Relaxed structures from a DFT study of atomic O adsorbed on Mo(110) precovered with 1.7 C6H6 per nm²

They can include metastable forms and reference structures, such as a clean host or a free molecule. Learned potentials proposed many of the starting structures, and made any amorphous part.

A slab (C18H18Mo100O), relaxed in rev-vdW-DF2 with the first 50 atoms held:
137
Lattice="13.6343 0 0 -4.5448 12.8545 0 0 0 22.5" pbc="T T F"
Mo 0 0 6
Mo 2.727 0 6
Mo 5.454 0 6
Mo 8.181 0 6
Mo 10.907 0 6
Mo -0.909 2.571 6
Mo 1.818 2.571 6
Mo 4.545 2.571 6
Mo 7.272 2.571 6
Mo 9.998 2.571 6
Mo -1.818 5.142 6
Mo 0.909 5.142 6
Mo 3.636 5.142 6
Mo 6.363 5.142 6
Mo 9.089 5.142 6
Mo -2.727 7.713 6
Mo 0 7.713 6
Mo 2.727 7.713 6
Mo 5.454 7.713 6
Mo 8.181 7.713 6
Mo -3.636 10.284 6
Mo -0.909 10.284 6
Mo 1.818 10.284 6
Mo 4.545 10.284 6
Mo 7.272 10.284 6
Mo 0.909 1.286 8.226
Mo 3.636 1.286 8.226
Mo 6.363 1.286 8.226
Mo 9.089 1.286 8.226
Mo 11.816 1.286 8.226
Mo 0 3.856 8.226
Mo 2.727 3.856 8.226
Mo 5.454 3.856 8.226
Mo 8.181 3.856 8.226
Mo 10.907 3.856 8.226
Mo -0.909 6.427 8.226
Mo 1.818 6.427 8.226
Mo 4.545 6.427 8.226
Mo 7.272 6.427 8.226
Mo 9.999 6.427 8.226
Mo -1.818 8.998 8.226
Mo 0.909 8.998 8.226
Mo 3.636 8.998 8.226
Mo 6.363 8.998 8.226
Mo 9.089 8.998 8.226
Mo -2.727 11.569 8.226
Mo 0 11.569 8.226
Mo 2.727 11.569 8.226
Mo 5.454 11.569 8.226
Mo 8.181 11.569 8.226
Mo 10.925 0 10.437
Mo 4.558 2.574 10.443
Mo 7.277 2.55 10.447
Mo 12.715 2.575 10.448
Mo 9.098 5.143 10.435
Mo -2.718 7.72 10.432
Mo 2.741 7.703 10.423
Mo 5.442 7.718 10.45
Mo 4.551 10.276 10.444
Mo 9.997 10.268 10.446
Mo -1.809 12.848 10.446
Mo 5.449 0.016 10.452
Mo 1.821 2.556 10.472
Mo 9.985 2.567 10.455
Mo 0.915 5.134 10.471
Mo 3.642 5.149 10.47
Mo 6.38 5.13 10.46
Mo -1.818 5.152 10.475
Mo 0.017 7.704 10.473
Mo 8.177 7.72 10.475
Mo -0.922 10.282 10.452
Mo 1.814 10.281 10.477
Mo 7.266 10.298 10.462
Mo -4.527 12.839 10.47
Mo 3.656 12.842 10.469
Mo 0.868 1.332 12.614
Mo 6.392 1.283 12.574
Mo 9.134 1.274 12.582
Mo 11.849 1.272 12.567
Mo 2.825 3.799 12.573
Mo 5.465 3.835 12.588
Mo 4.551 6.401 12.584
Mo 7.235 6.423 12.587
Mo -0.944 6.463 12.609
Mo -1.797 8.993 12.589
Mo 0.934 8.977 12.554
Mo 9.112 9 12.563
Mo 2.719 11.598 12.585
Mo 8.199 11.556 12.587
Mo 3.648 1.24 12.697
Mo 0.06 3.849 12.664
Mo 10.93 3.809 12.708
Mo 8.2 3.862 12.691
Mo 1.836 6.408 12.673
Mo 10.022 6.422 12.676
Mo 3.656 8.96 12.683
Mo 6.398 8.975 12.748
Mo -2.71 11.567 12.679
Mo 5.455 11.552 12.697
Mo 0.043 11.539 12.751
O 0.403 5.506 13.832
C 2.03 0.45 14.616
C 8.37 5.573 14.606
C 3.894 10.834 14.609
C 9.44 3.356 14.833
C -1.519 11.047 14.835
C 4.475 0.224 14.918
H 1.146 1.083 14.866
C 3.324 1.069 14.893
C 10.755 3.978 14.909
C 8.239 4.144 14.876
C 10.831 5.428 14.888
H 7.466 6.172 14.86
C 9.652 6.234 14.865
C 4.874 8.578 14.913
C 6.209 9.146 14.941
C 3.709 9.403 14.87
C 6.342 10.596 14.859
C 5.189 11.447 14.887
H 3.018 11.477 14.856
C -0.188 11.633 14.94
C -2.692 11.875 14.862
H 9.373 2.31 15.161
H -1.869 5.88 15.235
H -1.619 10.004 15.164
H 7.298 11.021 15.188
H 5.425 0.653 15.255
H 3.37 2.065 15.336
H 9.671 7.226 15.321
H 4.764 7.545 15.26
H 2.786 9.051 15.336
H -3.606 11.51 15.335
H 5.25 12.435 15.345
H 11.569 3.423 15.382
H 7.342 3.751 15.356
H 7.004 8.58 15.432
H 0.6 11.051 15.425

A slab (C18H18Mo100O), relaxed in rev-vdW-DF2 with the first 50 atoms held:
137
Lattice="13.6343 0 0 -4.5448 12.8545 0 0 0 22.5" pbc="T T F"
Mo 0 0 6
Mo 2.727 0 6
Mo 5.454 0 6
Mo 8.181 0 6
Mo 10.907 0 6
Mo -0.909 2.571 6
Mo 1.818 2.571 6
Mo 4.545 2.571 6
Mo 7.272 2.571 6
Mo 9.998 2.571 6
Mo -1.818 5.142 6
Mo 0.909 5.142 6
Mo 3.636 5.142 6
Mo 6.363 5.142 6
Mo 9.089 5.142 6
Mo -2.727 7.713 6
Mo 0 7.713 6
Mo 2.727 7.713 6
Mo 5.454 7.713 6
Mo 8.181 7.713 6
Mo -3.636 10.284 6
Mo -0.909 10.284 6
Mo 1.818 10.284 6
Mo 4.545 10.284 6
Mo 7.272 10.284 6
Mo 0.909 1.286 8.226
Mo 3.636 1.286 8.226
Mo 6.363 1.286 8.226
Mo 9.089 1.286 8.226
Mo 11.816 1.286 8.226
Mo 0 3.856 8.226
Mo 2.727 3.856 8.226
Mo 5.454 3.856 8.226
Mo 8.181 3.856 8.226
Mo 10.907 3.856 8.226
Mo -0.909 6.427 8.226
Mo 1.818 6.427 8.226
Mo 4.545 6.427 8.226
Mo 7.272 6.427 8.226
Mo 9.999 6.427 8.226
Mo -1.818 8.998 8.226
Mo 0.909 8.998 8.226
Mo 3.636 8.998 8.226
Mo 6.363 8.998 8.226
Mo 9.089 8.998 8.226
Mo -2.727 11.569 8.226
Mo 0 11.569 8.226
Mo 2.727 11.569 8.226
Mo 5.454 11.569 8.226
Mo 8.181 11.569 8.226
Mo 4.559 2.573 10.44
Mo 10.001 2.566 10.441
Mo 0.92 5.116 10.437
Mo 2.732 7.706 10.433
Mo -3.624 10.276 10.449
Mo -0.927 10.298 10.433
Mo 4.558 10.287 10.447
Mo -1.815 12.847 10.439
Mo 3.631 12.839 10.448
Mo 5.447 0.016 10.462
Mo 10.891 0 10.454
Mo 13.628 0.006 10.473
Mo 1.839 2.563 10.468
Mo 7.284 2.557 10.471
Mo 12.717 2.588 10.45
Mo 3.623 5.141 10.46
Mo 9.086 5.134 10.454
Mo -1.816 5.15 10.461
Mo 6.338 5.154 10.459
Mo -2.72 7.712 10.482
Mo 0.007 7.708 10.467
Mo 5.444 7.726 10.459
Mo 8.185 7.702 10.459
Mo 1.809 10.289 10.473
Mo 7.278 10.278 10.458
Mo 0.902 1.313 12.58
Mo 6.377 1.27 12.594
Mo 0.022 3.844 12.577
Mo 5.471 3.843 12.57
Mo 2.764 3.857 12.588
Mo 8.149 3.915 12.602
Mo -0.855 6.37 12.59
Mo 7.329 6.422 12.603
Mo 0.884 9.026 12.564
Mo 6.367 8.976 12.6
Mo 8.997 9.061 12.585
Mo 2.744 11.575 12.562
Mo 5.462 11.557 12.58
Mo 8.184 11.557 12.58
Mo 11.849 1.249 12.749
Mo 3.638 1.268 12.687
Mo 9.099 1.294 12.678
Mo 10.902 3.825 12.664
Mo 1.832 6.425 12.675
Mo 4.573 6.412 12.749
Mo 9.986 6.461 12.66
Mo -1.829 8.976 12.66
Mo 3.648 8.98 12.69
Mo -2.693 11.541 12.69
Mo 0.01 11.536 12.745
O -2.189 7.321 13.828
C 2.071 0.559 14.619
C 9.333 3.102 14.61
C 2.041 8.215 14.605
H 1.159 8.847 14.85
C 4.525 0.325 14.85
C 10.312 0.839 14.872
H 1.196 1.203 14.863
C 3.369 1.173 14.879
C 11.648 1.41 14.939
C 9.148 1.674 14.866
C 11.781 2.855 14.866
H 8.458 3.743 14.866
C 10.636 3.715 14.861
C 3.026 5.956 14.852
C 4.361 6.532 14.934
C 1.854 6.786 14.86
C 4.492 7.978 14.876
C 3.338 8.832 14.874
C -1.485 11.16 14.913
C -0.148 11.729 14.941
C -2.654 11.984 14.879
H 5.48 0.756 15.178
H -0.894 3.281 15.185
H 2.918 4.919 15.193
H 5.444 8.401 15.219
H 5.658 12.657 15.212
H 8.227 1.323 15.335
H 3.432 2.166 15.326
H 10.7 4.715 15.297
H 0.939 6.433 15.339
H 3.393 9.816 15.345
H -1.593 10.13 15.27
H -3.578 11.625 15.337
H 12.433 0.836 15.436
H 5.153 5.956 15.417
H 0.644 11.172 15.446
